Relaxed surfaces of CaZr4Se6Te2 (C2/m)

Miller indices refer to the conventional cell with roughly a = 13.4 Å, b = 7.6 Å, c = 8.2 Å, beta = 119.4°. A slab's termination, or an adsorbate's site, needn't be the most stable one. Unless it was free, the lattice is the bulk crystal's, which may come from another functional.

A (001) slab with H added as an adsorbate (4 Ca, 1 H, 24 Se, 8 Te and 16 Zr atoms), relaxed in r2SCAN with the first 27 atoms held:
53
Lattice="7.6979 0 0 -0.0653 13.2953 0 0 0 29.3522" pbc="T T F"
Ca -0.041 13.278 6.666
Te 2.229 11.969 7.896
Te 6.02 5.395 7.957
Se 0.265 2.147 8.231
Se 5.927 11.982 8.249
Se 4.123 2.06 8.267
Se 2.17 5.386 8.274
Se 0.23 8.703 8.301
Se 4.088 8.701 8.284
Zr 2.205 0.961 9.818
Zr 0.255 4.318 9.831
Zr 4.088 4.296 9.818
Zr 2.189 7.586 9.807
Zr 5.991 7.598 9.835
Zr 0.23 10.909 9.831
Zr 6.025 0.964 9.852
Zr 4.059 10.888 9.858
Se 0.214 13.143 11.332
Se 6.044 3.19 11.403
Se 0.24 6.48 11.423
Se 4.092 6.485 11.389
Se 2.16 9.818 11.429
Se 4.049 13.121 11.403
Te 2.132 3.186 11.72
Te 5.962 9.849 11.746
Ca 4.391 1.904 13.417
Ca 0.506 8.543 13.435
Te 2.674 7.295 15.19
Te 6.477 0.488 15.256
Se 2.579 0.698 15.252
Se 6.452 7.26 15.445
Se 0.674 3.929 15.503
Se 4.558 3.936 15.467
Se 0.671 10.635 15.454
Se 4.471 10.597 15.528
Zr 6.5 2.718 17.04
Zr 0.707 6.14 17.023
Zr 4.539 6.087 17.018
Zr 6.458 9.528 16.967
Zr 2.592 2.767 17.053
Zr 2.565 9.631 17.107
Zr 0.929 12.81 17.097
Zr 4.178 12.798 17.102
H 2.615 0.196 17.762
Se 2.622 5.048 18.548
Se 6.447 11.8 18.499
Se 0.685 1.756 18.632
Se 4.553 1.758 18.601
Se 4.537 8.305 18.57
Se 0.606 8.374 18.554
Te 6.463 5.039 18.866
Te 2.456 11.529 19.328
Ca 4.965 10.39 20.241

A (001) slab with H added as an adsorbate (4 Ca, 1 H, 24 Se, 8 Te and 16 Zr atoms), relaxed in r2SCAN with the first 27 atoms held:
53
Lattice="7.6979 0 0 -0.0653 13.2953 0 0 0 29.3522" pbc="T T F"
Ca -0.041 13.278 6.666
Te 2.229 11.969 7.896
Te 6.02 5.395 7.957
Se 0.265 2.147 8.231
Se 5.927 11.982 8.249
Se 4.123 2.06 8.267
Se 2.17 5.386 8.274
Se 0.23 8.703 8.301
Se 4.088 8.701 8.284
Zr 2.205 0.961 9.818
Zr 0.255 4.318 9.831
Zr 4.088 4.296 9.818
Zr 2.189 7.586 9.807
Zr 5.991 7.598 9.835
Zr 0.23 10.909 9.831
Zr 6.025 0.964 9.852
Zr 4.059 10.888 9.858
Se 0.214 13.143 11.332
Se 6.044 3.19 11.403
Se 0.24 6.48 11.423
Se 4.092 6.485 11.389
Se 2.16 9.818 11.429
Se 4.049 13.121 11.403
Te 2.132 3.186 11.72
Te 5.962 9.849 11.746
Ca 4.391 1.904 13.417
Ca 0.506 8.543 13.435
Te 6.643 0.601 15.107
Te 2.767 7.245 15.115
Se 2.729 0.623 15.432
Se 4.655 3.969 15.433
Se 6.543 7.253 15.437
Se 0.776 10.632 15.439
Se 0.805 3.954 15.461
Se 4.617 10.602 15.479
Zr 6.6 2.855 17.024
Zr 0.803 6.147 17.023
Zr 4.645 6.13 17.033
Zr 2.697 9.482 17
Zr 6.554 9.484 16.993
Zr 4.607 12.829 17.004
Zr 0.765 12.855 17.02
Zr 2.709 2.867 17.053
Se 4.664 1.738 18.54
Se 0.775 8.393 18.541
Se 0.811 1.741 18.57
Se 2.725 5.068 18.571
Se 4.631 8.36 18.579
Se 6.557 11.73 18.569
Te 6.574 5.062 18.897
Te 2.657 11.734 18.909
Ca 4.969 10.413 20.633
H 5.505 10.248 22.528

A (001) slab with H added as an adsorbate (4 Ca, 1 H, 24 Se, 8 Te and 16 Zr atoms), relaxed in r2SCAN with the first 27 atoms held:
53
Lattice="7.6979 0 0 -0.0653 13.2953 0 0 0 29.3522" pbc="T T F"
Ca -0.041 13.278 6.666
Te 2.229 11.969 7.896
Te 6.02 5.395 7.957
Se 0.265 2.147 8.231
Se 5.927 11.982 8.249
Se 4.123 2.06 8.267
Se 2.17 5.386 8.274
Se 0.23 8.703 8.301
Se 4.088 8.701 8.284
Zr 2.205 0.961 9.818
Zr 0.255 4.318 9.831
Zr 4.088 4.296 9.818
Zr 2.189 7.586 9.807
Zr 5.991 7.598 9.835
Zr 0.23 10.909 9.831
Zr 6.025 0.964 9.852
Zr 4.059 10.888 9.858
Se 0.214 13.143 11.332
Se 6.044 3.19 11.403
Se 0.24 6.48 11.423
Se 4.092 6.485 11.389
Se 2.16 9.818 11.429
Se 4.049 13.121 11.403
Te 2.132 3.186 11.72
Te 5.962 9.849 11.746
Ca 4.391 1.904 13.417
Ca 0.506 8.543 13.435
Te 6.777 0.684 14.852
Te 2.86 7.301 15.144
Se 4.768 3.945 15.45
Se 2.863 0.588 15.539
Se 0.913 3.949 15.492
Se 6.637 7.296 15.488
Se 0.879 10.691 15.451
Se 4.738 10.667 15.532
Zr 6.726 2.687 17.034
Zr 0.904 6.128 17.019
Zr 4.757 6.067 17.01
Zr 2.773 9.572 17.003
Zr 6.674 9.594 17.013
Zr 0.606 12.958 17.04
Zr 2.807 2.794 17.054
Zr 5.003 12.912 17.052
H 6.718 0.594 17.457
Se 0.905 8.404 18.534
Se 4.737 1.812 18.628
Se 2.833 5.087 18.556
Se 4.719 8.327 18.551
Se 0.969 1.82 18.683
Se 6.746 11.635 18.842
Te 2.743 11.884 18.819
Te 6.679 5.043 18.862
Ca 4.792 10.43 20.228

A (001) slab with N added as an adsorbate (4 Ca, 1 N, 24 Se, 8 Te and 16 Zr atoms), relaxed in r2SCAN with the first 27 atoms held:
53
Lattice="7.6979 0 0 -0.0653 13.2953 0 0 0 29.3522" pbc="T T F"
Ca -0.041 13.278 6.666
Te 2.229 11.969 7.896
Te 6.02 5.395 7.957
Se 0.265 2.147 8.231
Se 5.927 11.982 8.249
Se 4.123 2.06 8.267
Se 2.17 5.386 8.274
Se 0.23 8.703 8.301
Se 4.088 8.701 8.284
Zr 2.205 0.961 9.818
Zr 0.255 4.318 9.831
Zr 4.088 4.296 9.818
Zr 2.189 7.586 9.807
Zr 5.991 7.598 9.835
Zr 0.23 10.909 9.831
Zr 6.025 0.964 9.852
Zr 4.059 10.888 9.858
Se 0.214 13.143 11.332
Se 6.044 3.19 11.403
Se 0.24 6.48 11.423
Se 4.092 6.485 11.389
Se 2.16 9.818 11.429
Se 4.049 13.121 11.403
Te 2.132 3.186 11.72
Te 5.962 9.849 11.746
Ca 4.391 1.904 13.417
Ca 0.506 8.543 13.435
Te 6.968 0.323 14.282
Te 2.843 7.153 15.136
Se 2.903 0.554 15.516
Se 4.809 3.842 15.532
Se 6.655 7.179 15.49
Se 0.922 10.535 15.549
Se 0.874 3.829 15.567
Se 4.759 10.538 15.608
N 6.659 0.649 16.441
Zr 0.681 12.946 16.878
Zr 4.89 12.887 16.983
Zr 2.817 2.835 17.146
Zr 0.905 6.063 17.09
Zr 4.746 6.072 17.072
Zr 2.833 9.326 17.068
Zr 6.695 9.381 17.068
Zr 6.699 2.678 17.161
Se 2.831 5.019 18.65
Se 0.912 8.294 18.639
Se 0.979 1.667 18.69
Se 4.708 1.689 18.707
Se 4.758 8.228 18.695
Se 6.746 11.662 18.678
Te 2.717 11.755 18.806
Te 6.67 4.973 18.969
Ca 4.885 10.46 20.2

A (001) slab with N added as an adsorbate (4 Ca, 1 N, 24 Se, 8 Te and 16 Zr atoms), relaxed in r2SCAN with the first 27 atoms held:
53
Lattice="7.6979 0 0 -0.0653 13.2953 0 0 0 29.3522" pbc="T T F"
Ca -0.041 13.278 6.666
Te 2.229 11.969 7.896
Te 6.02 5.395 7.957
Se 0.265 2.147 8.231
Se 5.927 11.982 8.249
Se 4.123 2.06 8.267
Se 2.17 5.386 8.274
Se 0.23 8.703 8.301
Se 4.088 8.701 8.284
Zr 2.205 0.961 9.818
Zr 0.255 4.318 9.831
Zr 4.088 4.296 9.818
Zr 2.189 7.586 9.807
Zr 5.991 7.598 9.835
Zr 0.23 10.909 9.831
Zr 6.025 0.964 9.852
Zr 4.059 10.888 9.858
Se 0.214 13.143 11.332
Se 6.044 3.19 11.403
Se 0.24 6.48 11.423
Se 4.092 6.485 11.389
Se 2.16 9.818 11.429
Se 4.049 13.121 11.403
Te 2.132 3.186 11.72
Te 5.962 9.849 11.746
Ca 4.391 1.904 13.417
Ca 0.506 8.543 13.435
Te 2.618 7.241 15.24
Te 6.628 0.75 15.28
Se 6.538 7.325 15.413
Se 2.743 0.644 15.488
Se 4.611 3.919 15.454
Se 0.753 10.643 15.457
Se 0.8 3.962 15.576
Se 4.573 10.648 15.554
Zr 4.63 6.133 16.97
Zr 2.64 9.539 17.05
Zr 6.534 9.51 16.994
Zr 0.789 12.841 17.042
Zr 2.689 2.879 17.121
Zr 4.61 12.872 17.082
Zr 6.581 3.085 17.287
Zr 0.585 6.084 17.255
N 6.381 5.191 17.659
Se 0.825 1.707 18.625
Se 2.796 5.112 18.595
Se 4.608 8.283 18.594
Se 0.716 8.43 18.625
Se 6.59 11.766 18.639
Se 4.649 1.773 18.652
Te 2.617 11.774 19.031
Te 6.894 4.915 19.666
Ca 4.892 10.409 20.208

A (001) slab with N added as an adsorbate (4 Ca, 1 N, 24 Se, 8 Te and 16 Zr atoms), relaxed in r2SCAN with the first 27 atoms held:
53
Lattice="7.6979 0 0 -0.0653 13.2953 0 0 0 29.3522" pbc="T T F"
Ca -0.041 13.278 6.666
Te 2.229 11.969 7.896
Te 6.02 5.395 7.957
Se 0.265 2.147 8.231
Se 5.927 11.982 8.249
Se 4.123 2.06 8.267
Se 2.17 5.386 8.274
Se 0.23 8.703 8.301
Se 4.088 8.701 8.284
Zr 2.205 0.961 9.818
Zr 0.255 4.318 9.831
Zr 4.088 4.296 9.818
Zr 2.189 7.586 9.807
Zr 5.991 7.598 9.835
Zr 0.23 10.909 9.831
Zr 6.025 0.964 9.852
Zr 4.059 10.888 9.858
Se 0.214 13.143 11.332
Se 6.044 3.19 11.403
Se 0.24 6.48 11.423
Se 4.092 6.485 11.389
Se 2.16 9.818 11.429
Se 4.049 13.121 11.403
Te 2.132 3.186 11.72
Te 5.962 9.849 11.746
Ca 4.391 1.904 13.417
Ca 0.506 8.543 13.435
Te 2.749 7.042 14.993
Te 6.687 0.536 15.057
Se 2.799 0.525 15.394
Se 0.854 3.822 15.48
Se 4.715 3.868 15.466
Se 6.647 7.214 15.564
Se 4.819 10.454 15.611
Se 0.728 10.381 15.671
Zr 0.834 12.675 16.875
Zr 4.674 12.686 16.93
Zr 6.639 2.762 17.039
Zr 0.798 6.038 17.04
Zr 4.632 6.221 17.045
Zr 2.94 9.15 16.994
Zr 2.76 2.783 17.055
N 4.5 8.099 17.718
Zr 6.323 9.16 17.73
Se 0.862 1.582 18.5
Se 4.709 1.608 18.533
Se 6.652 11.818 18.544
Se 2.797 4.943 18.556
Se 1.05 8.128 18.6
Te 2.696 11.534 18.819
Te 6.566 4.985 18.89
Se 5.987 8.931 20.338
Ca 5.043 11.355 20.681

A (001) slab (4 Ca, 24 Se, 8 Te and 16 Zr atoms), relaxed in r2SCAN with the first 27 atoms held:
52
Lattice="7.6979 0 0 -0.0653 13.2953 0 0 0 29.3522" pbc="T T F"
Ca -0.041 13.278 6.666
Te 2.229 11.969 7.896
Te 6.02 5.395 7.957
Se 0.265 2.147 8.231
Se 5.927 11.982 8.249
Se 4.123 2.06 8.267
Se 2.17 5.386 8.274
Se 0.23 8.703 8.301
Se 4.088 8.701 8.284
Zr 2.205 0.961 9.818
Zr 0.255 4.318 9.831
Zr 4.088 4.296 9.818
Zr 2.189 7.586 9.807
Zr 5.991 7.598 9.835
Zr 0.23 10.909 9.831
Zr 6.025 0.964 9.852
Zr 4.059 10.888 9.858
Se 0.214 13.143 11.332
Se 6.044 3.19 11.403
Se 0.24 6.48 11.423
Se 4.092 6.485 11.389
Se 2.16 9.818 11.429
Se 4.049 13.121 11.403
Te 2.132 3.186 11.72
Te 5.962 9.849 11.746
Ca 4.391 1.904 13.417
Ca 0.506 8.543 13.435
Te 6.653 0.584 15.112
Te 2.784 7.248 15.131
Se 2.763 0.608 15.437
Se 4.681 3.951 15.435
Se 0.834 3.945 15.468
Se 6.577 7.24 15.452
Se 0.807 10.606 15.457
Se 4.644 10.582 15.528
Zr 6.632 2.84 17.023
Zr 0.835 6.135 17.039
Zr 4.667 6.112 17.025
Zr 2.715 9.466 17.037
Zr 6.595 9.459 17.008
Zr 0.79 12.844 17.003
Zr 4.631 12.822 17.024
Zr 2.735 2.851 17.058
Se 0.834 1.734 18.576
Se 4.693 1.729 18.558
Se 2.751 5.047 18.585
Se 4.656 8.282 18.623
Se 0.797 8.373 18.592
Se 6.623 11.752 18.607
Te 6.6 5.037 18.902
Te 2.631 11.762 18.962
Ca 4.9 10.442 20.189
